Relaxed structures from a DFT study of As on Ga's site at the Ga core of the 90° Shockley partial in GaAs (F-43m)

They can include metastable forms and reference structures, such as a clean host or a free molecule. Learned potentials proposed many of the starting structures, and made any amorphous part.

The defect in the dipole's cell (As289Ga287, charge +3, net moment 1 μB), relaxed in r2SCAN:
576
Lattice="19.6274 -19.6999 0.0151 21.968 19.6999 -0.0305 0 0 16.0337" pbc="T T T"
Ga 22.699 -15.976 0.018
As 15.675 -13.529 0.008
Ga 17.992 -12.704 0.011
As 10.979 -10.259 0.019
As 17.965 -10.246 0.008
Ga 20.283 -9.428 0.007
As 20.322 -6.972 0.008
As 27.202 -6.991 0
Ga 22.641 -6.154 0.004
Ga 29.506 -6.201 0.019
Ga 8.591 -6.139 0.009
Ga 15.702 -6.142 0.003
As 8.506 -3.666 0.005
As 15.826 -3.683 0.003
As 22.762 -3.695 0.003
As 29.562 -3.745 0.012
Ga 3.808 -2.873 0.008
Ga 18.19 -2.867 0.007
Ga 25.082 -2.865 -0.005
As 3.48 -0.414 0.034
As 18.51 -0.421 0.016
Ga 20.843 0.423 -0.007
Ga 7.906 0.455 0.019
As 35.442 2.826 0
As 7.636 2.906 -0.008
As 21.14 2.869 0
As 14.367 3.002 0.002
Ga 23.474 3.706 -0.005
Ga 37.75 3.714 -0.016
Ga 16.656 3.759 0.004
As 30.6 6.1 0.028
As 16.715 6.19 0.009
As 23.582 6.16 -0.002
Ga 32.936 6.95 -0.003
Ga 19.013 6.995 -0.001
Ga 25.912 6.97 0
As 12.137 9.422 -0.01
As 19.027 9.44 0.002
As 25.947 9.433 -0.004
Ga 14.437 10.213 0.028
Ga 28.271 10.247 0.006
Ga 21.325 10.264 -0.008
As 21.283 12.72 -0.013
As 28.245 12.718 -0.011
Ga 16.691 13.465 -0.01
Ga 23.585 13.54 -0.017
Ga 18.849 16.798 -0.024
Ga 30.585 3.614 0.083
As 14.406 12.648 0.069
Ga 31.873 -3.018 0.215
Ga 13.901 0.621 0.271
As 32.43 -0.627 0.723
Ga 11.65 0.646 1.292
As 34.724 -0.619 1.737
Ga 12.174 -6.063 1.95
As 12.234 -3.569 1.87
As 28.787 -0.478 1.948
Ga 24.324 0.424 1.933
As 10.982 2.95 1.902
As 16.979 -16.815 2.006
Ga 19.277 -15.978 2.011
As 19.166 -13.528 2.009
As 26.049 -13.503 1.994
Ga 14.465 -12.745 2.014
Ga 21.465 -12.703 2.009
As 14.463 -10.262 2.009
As 21.436 -10.253 2.007
As 28.308 -10.249 1.993
Ga 30.619 -9.5 2.005
Ga 9.813 -9.404 2.025
Ga 16.797 -9.432 2.014
Ga 23.74 -9.436 2.006
As 30.607 -7.077 2.009
As 16.838 -6.963 2.02
As 23.77 -6.985 2.005
As 9.826 -6.906 2.01
Ga 19.176 -6.151 2.014
Ga 26.073 -6.175 2.001
As 5.018 -3.682 2.017
As 19.303 -3.692 2.02
As 26.165 -3.72 1.998
Ga 35.106 -3.037 2.006
Ga 21.644 -2.861 2.005
Ga 28.469 -2.935 2.012
Ga 7.334 -2.828 2.049
Ga 14.682 -2.817 1.988
As 21.965 -0.413 1.988
Ga 4.623 0.439 2.041
Ga 17.481 0.423 2.05
Ga 39.279 0.435 1.959
As 4.233 2.88 1.995
As 17.715 2.873 2.011
As 24.635 2.87 1.988
Ga 34.15 3.571 2.005
Ga 20.026 3.702 2.007
Ga 27.009 3.665 1.997
Ga 6.478 3.765 1.97
Ga 13.228 3.846 1.971
As 27.086 6.135 1.999
As 34.098 6.072 1.992
As 20.129 6.155 2.005
As 13.279 6.255 2.007
Ga 29.434 6.934 2.038
Ga 8.702 7.028 1.954
Ga 15.588 6.997 2.013
Ga 22.439 6.985 2.002
As 15.587 9.427 2.027
As 22.472 9.443 1.999
As 29.46 9.424 2.01
Ga 17.879 10.245 2.008
Ga 24.786 10.263 1.998
As 17.836 12.691 2.005
As 24.758 12.726 1.991
Ga 20.121 13.525 1.993
Ga 27.073 13.551 1.996
As 20.009 15.979 1.979
Ga 22.287 16.817 1.973
As 21.979 19.276 1.966
Ga 32.893 -6.3 2.116
As 7.017 -0.363 2.139
As 15.171 -0.4 2.084
As 31.706 2.769 2.135
As 32.855 -3.871 2.24
Ga 31.031 0.394 2.453
As 11.657 -0.358 3.635
Ga 11.141 -2.775 3.92
As 38.083 -0.429 3.903
Ga 27.642 0.401 3.902
Ga 35.692 0.416 3.872
Ga 9.883 3.831 3.924
As 9.854 6.25 3.947
As 20.436 -16.82 4.011
Ga 22.716 -15.977 4.012
As 15.673 -13.541 4.012
As 22.614 -13.534 4.011
Ga 17.992 -12.713 4.011
Ga 24.902 -12.713 4.009
As 10.978 -10.266 4.023
As 17.968 -10.256 4.012
As 24.866 -10.273 4.009
Ga 27.159 -9.47 4
Ga 13.3 -9.394 4.004
Ga 20.286 -9.436 4.011
As 20.326 -6.981 4.012
As 27.158 -7.041 4.007
As 13.322 -6.901 3.985
Ga 29.468 -6.332 4.012
Ga 22.642 -6.16 4.009
Ga 15.679 -6.114 4.022
Ga 8.662 -6.04 4.021
As 29.459 -3.919 4.001
As 36.24 -3.767 4.029
As 22.759 -3.704 4.006
As 15.775 -3.646 4.034
As 8.68 -3.525 4.017
Ga 3.783 -2.889 4.01
Ga 18.162 -2.85 4.021
Ga 25.074 -2.879 4
As 3.454 -0.429 3.998
As 25.341 -0.426 3.974
Ga 1.126 0.43 3.984
Ga 20.869 0.421 4.024
As 28.147 2.824 4.024
As 14.283 2.888 3.962
As 21.153 2.87 4.006
As 35.414 2.857 3.991
As 7.603 3.006 3.987
Ga 16.593 3.696 4.008
Ga 23.488 3.701 3.997
Ga 37.748 3.702 3.972
As 16.685 6.146 4.016
As 23.595 6.161 4
Ga 32.936 6.938 4.005
Ga 12.148 7.034 4.008
Ga 18.989 6.966 4.008
Ga 25.925 6.98 4
As 19.014 9.416 4.007
As 12.134 9.454 4.012
As 25.966 9.451 3.998
Ga 14.446 10.202 4.04
Ga 21.312 10.249 4.004
Ga 28.296 10.283 4.006
As 21.273 12.706 3.997
As 28.299 12.77 3.993
Ga 16.693 13.484 4.017
Ga 23.573 13.526 3.992
As 23.457 15.984 3.98
Ga 18.854 16.819 3.975
As 18.512 -0.407 4.081
Ga 14.01 0.433 4.063
Ga 30.567 3.606 4.131
As 30.593 6.093 4.07
As 14.426 12.627 4.079
Ga 31.668 -3.044 4.243
Ga 8.021 0.616 4.211
As 31.15 -0.641 4.771
Ga 10.387 0.635 5.453
As 28.847 -0.626 5.762
As 34.778 -0.482 5.919
Ga 39.245 0.425 5.918
As 10.949 2.965 5.922
As 21.977 19.283 5.948
As 16.955 -16.822 6.01
Ga 19.26 -15.987 6.01
As 19.155 -13.535 6.018
As 26.051 -13.503 6.021
Ga 14.502 -12.702 6.015
Ga 21.458 -12.711 6.015
As 21.428 -10.261 6.018
As 28.311 -10.25 6.003
As 14.481 -10.233 6.005
Ga 30.614 -9.474 6.032
Ga 9.813 -9.408 6.028
Ga 16.812 -9.423 6.014
Ga 23.732 -9.448 6.015
As 16.852 -6.963 6.011
As 23.756 -7 6.017
As 30.605 -7.05 6.04
As 9.824 -6.911 6.025
Ga 19.186 -6.151 6.014
Ga 26.059 -6.205 6.014
Ga 12.169 -6.065 6.006
As 26.126 -3.76 6.013
As 5 -3.707 6.006
As 19.314 -3.696 6.012
As 12.221 -3.568 5.998
Ga 28.424 -3.03 5.987
Ga 7.313 -2.857 6.004
Ga 21.653 -2.867 6.011
Ga 35.08 -2.944 6.015
As 21.978 -0.42 6.021
Ga 4.497 0.445 6.006
Ga 24.3 0.435 5.999
As 4.234 2.892 5.998
As 17.696 2.868 6.016
As 24.618 2.879 6.009
Ga 13.262 3.741 5.983
Ga 20.02 3.691 6.007
Ga 26.975 3.693 6.001
Ga 34.232 3.688 6.034
Ga 6.494 3.765 6.015
As 20.125 6.148 6.011
As 13.264 6.179 5.998
As 27.075 6.155 6.012
As 34.152 6.151 6.007
Ga 8.71 7.02 5.965
Ga 15.567 6.971 6.022
Ga 22.438 6.975 6.005
Ga 29.418 6.963 6.047
As 15.579 9.408 6.041
As 22.47 9.434 6.005
As 29.454 9.442 6.019
Ga 17.876 10.225 6.012
Ga 24.785 10.25 6.002
As 17.842 12.669 6.009
As 24.751 12.713 5.995
Ga 20.119 13.528 5.999
Ga 27.066 13.53 5.992
As 20.008 15.987 5.985
Ga 22.288 16.823 5.982
Ga 32.902 -6.288 6.093
Ga 14.637 -2.785 6.055
As 6.805 -0.422 6.088
Ga 17.319 0.427 6.071
As 31.907 2.822 6.149
As 32.868 -3.856 6.172
As 14.908 -0.332 6.193
Ga 32.55 0.44 6.456
As 10.175 -0.414 7.703
Ga 10.83 -2.818 7.92
As 25.501 -0.424 7.94
Ga 27.896 0.415 7.897
Ga 35.927 0.391 7.874
Ga 9.876 3.814 7.939
As 20.422 -16.821 8.015
Ga 22.698 -15.976 8.004
As 15.675 -13.529 8.023
As 22.617 -13.529 8.019
Ga 17.992 -12.704 8.023
Ga 24.905 -12.693 8.02
As 10.979 -10.259 8.034
As 17.965 -10.246 8.023
As 24.882 -10.249 8.022
Ga 13.31 -9.42 8.013
Ga 20.283 -9.428 8.021
Ga 27.182 -9.437 8.009
As 20.322 -6.972 8.023
As 27.201 -6.992 8.019
As 13.351 -6.942 7.99
Ga 22.641 -6.154 8.021
Ga 29.505 -6.201 8.037
Ga 8.593 -6.143 8.033
Ga 15.701 -6.142 8.017
As 36.229 -3.794 8.002
As 8.509 -3.672 8.029
As 15.827 -3.683 8.01
As 22.762 -3.695 8.02
As 29.562 -3.745 8.03
Ga 3.81 -2.879 8.016
Ga 18.19 -2.867 8.019
Ga 25.082 -2.865 8.011
As 3.473 -0.419 8.044
As 18.515 -0.422 8.022
As 38.225 -0.438 7.954
Ga 1.105 0.427 8.009
Ga 20.846 0.422 8.004
As 35.443 2.825 8.016
As 7.642 2.893 7.994
As 21.14 2.869 8.016
As 28.183 2.853 7.982
As 14.369 3.003 8.017
Ga 23.474 3.706 8.011
Ga 37.75 3.714 7.998
Ga 16.657 3.76 8.022
As 30.6 6.1 8.045
As 9.845 6.23 7.965
As 16.715 6.191 8.026
As 23.582 6.16 8.014
Ga 12.149 6.999 7.998
Ga 19.013 6.995 8.017
Ga 25.912 6.969 8.017
Ga 32.936 6.95 8.013
As 12.137 9.422 8.006
As 19.027 9.44 8.02
As 25.946 9.432 8.013
Ga 14.436 10.213 8.045
Ga 28.271 10.246 8.024
Ga 21.325 10.264 8.01
As 21.283 12.72 8.005
As 28.245 12.717 8.006
Ga 16.691 13.465 8.006
Ga 23.584 13.539 7.999
As 23.475 15.999 7.989
Ga 18.849 16.798 7.991
Ga 7.918 0.441 8.082
Ga 30.584 3.614 8.1
As 14.406 12.648 8.086
Ga 31.873 -3.018 8.232
Ga 13.91 0.623 8.286
As 32.431 -0.627 8.739
Ga 11.658 0.644 9.306
As 34.725 -0.619 9.752
As 12.248 -3.574 9.876
Ga 24.323 0.425 9.95
As 10.991 2.948 9.902
Ga 6.458 3.733 9.944
As 16.977 -16.814 10.021
Ga 19.273 -15.975 10.023
As 19.162 -13.526 10.023
As 26.052 -13.528 10.022
Ga 14.466 -12.745 10.029
Ga 21.46 -12.7 10.018
As 14.464 -10.262 10.023
As 21.434 -10.251 10.022
As 28.305 -10.259 10.011
Ga 30.616 -9.506 10.021
Ga 9.816 -9.409 10.043
Ga 16.797 -9.432 10.029
Ga 23.738 -9.434 10.023
As 30.605 -7.082 10.027
As 16.838 -6.963 10.035
As 23.768 -6.984 10.023
As 9.832 -6.911 10.027
Ga 19.176 -6.151 10.029
Ga 26.072 -6.175 10.019
Ga 12.18 -6.067 9.966
As 5.02 -3.67 10.037
As 19.303 -3.691 10.035
As 26.164 -3.72 10.016
Ga 35.105 -3.038 10.022
Ga 21.643 -2.86 10.02
Ga 28.469 -2.935 10.03
Ga 14.695 -2.819 10
As 28.787 -0.478 9.965
As 21.964 -0.412 10.003
Ga 39.269 0.434 9.972
As 4.2 2.899 10.01
As 17.72 2.872 10.027
As 24.635 2.87 10.005
Ga 34.151 3.57 10.021
Ga 20.028 3.702 10.024
Ga 27.009 3.665 10.014
Ga 13.237 3.845 9.989
As 27.087 6.135 10.016
As 34.099 6.071 10.008
As 20.131 6.155 10.021
As 13.279 6.253 10.021
Ga 8.702 7.016 9.966
Ga 15.588 6.997 10.031
Ga 22.441 6.987 10.019
As 15.586 9.427 10.044
As 22.474 9.445 10.016
As 29.461 9.424 10.028
Ga 17.878 10.245 10.025
Ga 24.789 10.265 10.015
As 17.835 12.69 10.022
As 24.761 12.731 10.008
Ga 20.119 13.524 10.01
Ga 27.079 13.554 10.012
As 20.006 15.978 9.996
Ga 22.283 16.816 9.989
As 21.964 19.275 9.977
Ga 32.891 -6.302 10.133
Ga 7.356 -2.862 10.091
As 15.198 -0.404 10.087
Ga 17.498 0.419 10.059
Ga 4.528 0.468 10.074
Ga 29.434 6.934 10.055
As 6.926 -0.363 10.191
As 31.706 2.768 10.152
As 32.853 -3.873 10.257
Ga 31.031 0.394 10.469
As 11.72 -0.376 11.644
Ga 11.192 -2.782 11.938
As 38.079 -0.429 11.92
Ga 27.641 0.401 11.919
Ga 35.69 0.415 11.889
Ga 9.893 3.797 11.914
As 20.422 -16.816 12.029
Ga 22.693 -15.957 12.031
As 15.671 -13.54 12.028
As 22.603 -13.521 12.028
Ga 17.99 -12.712 12.028
Ga 24.895 -12.716 12.023
As 10.981 -10.27 12.041
As 17.967 -10.255 12.029
As 24.865 -10.276 12.025
Ga 27.158 -9.473 12.017
Ga 13.302 -9.398 12.021
Ga 20.284 -9.435 12.027
As 20.324 -6.98 12.028
As 27.157 -7.044 12.024
As 13.326 -6.905 12.001
Ga 29.467 -6.334 12.029
Ga 22.639 -6.156 12.025
Ga 8.671 -6.053 12.039
Ga 15.683 -6.115 12.039
As 29.458 -3.921 12.018
As 36.237 -3.77 12.046
As 22.757 -3.701 12.022
As 8.717 -3.526 12.039
Ga 3.775 -2.889 12.029
Ga 18.166 -2.85 12.038
Ga 25.073 -2.878 12.016
As 3.401 -0.433 12.021
As 25.339 -0.425 11.992
Ga 1.086 0.432 12.003
Ga 20.872 0.422 12.042
As 28.147 2.824 12.041
As 14.291 2.878 11.975
As 21.156 2.871 12.023
As 35.414 2.856 12.008
As 7.578 2.995 12.021
Ga 16.598 3.694 12.025
Ga 23.49 3.702 12.014
Ga 37.748 3.702 11.989
As 16.687 6.144 12.032
As 9.839 6.222 11.964
As 23.596 6.163 12.017
Ga 32.937 6.935 12.022
Ga 12.141 7.017 12.022
Ga 18.99 6.965 12.025
Ga 25.927 6.981 12.017
As 12.126 9.44 12.029
As 19.015 9.415 12.024
As 25.968 9.453 12.015
Ga 21.313 10.249 12.021
Ga 28.298 10.284 12.024
As 21.273 12.705 12.014
As 28.302 12.775 12.011
Ga 16.689 13.48 12.034
Ga 23.572 13.526 12.009
As 23.452 15.982 11.997
Ga 18.85 16.818 11.992
As 15.781 -3.647 12.051
As 18.517 -0.407 12.099
Ga 14.054 0.414 12.069
Ga 30.567 3.605 12.147
As 30.594 6.092 12.087
Ga 14.44 10.194 12.056
As 14.422 12.621 12.096
As 8.088 0.594 12.208
Ga 31.667 -3.045 12.26
As 31.15 -0.642 12.788
Ga 10.658 0.629 13.541
As 28.847 -0.626 13.778
As 34.778 -0.482 13.938
Ga 39.236 0.424 13.94
As 10.946 2.992 13.942
As 16.953 -16.822 14.029
Ga 19.257 -15.985 14.034
As 19.152 -13.534 14.037
As 26.048 -13.51 14.03
Ga 14.503 -12.703 14.034
Ga 21.453 -12.708 14.039
As 21.426 -10.259 14.036
As 28.309 -10.258 14.019
As 14.482 -10.234 14.023
Ga 30.612 -9.479 14.048
Ga 9.815 -9.413 14.044
Ga 16.812 -9.423 14.032
Ga 23.729 -9.445 14.029
As 16.852 -6.962 14.03
As 23.754 -6.997 14.032
As 9.829 -6.916 14.044
Ga 19.186 -6.15 14.033
Ga 26.058 -6.204 14.03
Ga 12.176 -6.076 14.024
As 26.125 -3.759 14.029
As 5.007 -3.688 14.024
As 19.313 -3.695 14.032
As 12.238 -3.58 14.021
Ga 28.424 -3.03 14.003
Ga 7.33 -2.857 13.995
Ga 21.652 -2.866 14.03
Ga 35.079 -2.945 14.032
As 6.755 -0.377 14.03
As 21.975 -0.419 14.041
Ga 24.299 0.436 14.018
Ga 4.434 0.468 14.012
As 4.204 2.908 14.019
As 17.7 2.868 14.034
As 24.618 2.879 14.027
Ga 13.282 3.744 13.994
Ga 20.022 3.692 14.024
Ga 26.975 3.693 14.018
As 20.127 6.149 14.028
As 34.152 6.15 14.025
As 13.263 6.18 14.014
As 27.076 6.155 14.029
Ga 8.708 7.011 13.985
Ga 15.57 6.97 14.037
Ga 22.441 6.977 14.022
As 22.473 9.437 14.022
As 29.455 9.441 14.036
Ga 17.875 10.223 14.028
Ga 24.789 10.255 14.019
As 17.841 12.668 14.026
As 24.757 12.721 14.011
Ga 20.118 13.527 14.016
Ga 27.073 13.541 14.011
As 20.004 15.985 14.001
Ga 22.283 16.823 14
As 21.964 19.283 13.974
As 30.604 -7.054 14.056
Ga 32.9 -6.29 14.109
Ga 14.652 -2.786 14.076
Ga 17.328 0.427 14.093
Ga 34.232 3.687 14.051
Ga 6.462 3.758 14.076
Ga 29.419 6.962 14.063
As 15.578 9.407 14.057
As 32.867 -3.858 14.189
As 14.922 -0.333 14.215
As 31.907 2.821 14.166
Ga 32.55 0.44 14.474
As 10.174 -0.425 15.692
Ga 10.834 -2.837 15.931
Ga 27.896 0.415 15.914
Ga 35.927 0.391 15.895
As 20.423 -16.821 16.037
As 22.617 -13.528 16.039
Ga 24.901 -12.686 16.034
As 24.881 -10.245 16.031
Ga 13.31 -9.422 16.032
Ga 27.182 -9.436 16.024
As 13.352 -6.944 16.012
As 36.229 -3.794 16.019
As 25.501 -0.424 15.957
As 38.225 -0.438 15.978
Ga 1.112 0.425 16.029
As 28.183 2.853 15.999
Ga 9.871 3.817 15.979
As 9.846 6.233 15.986
Ga 12.151 6.999 16.018
As 23.475 15.999 16.003
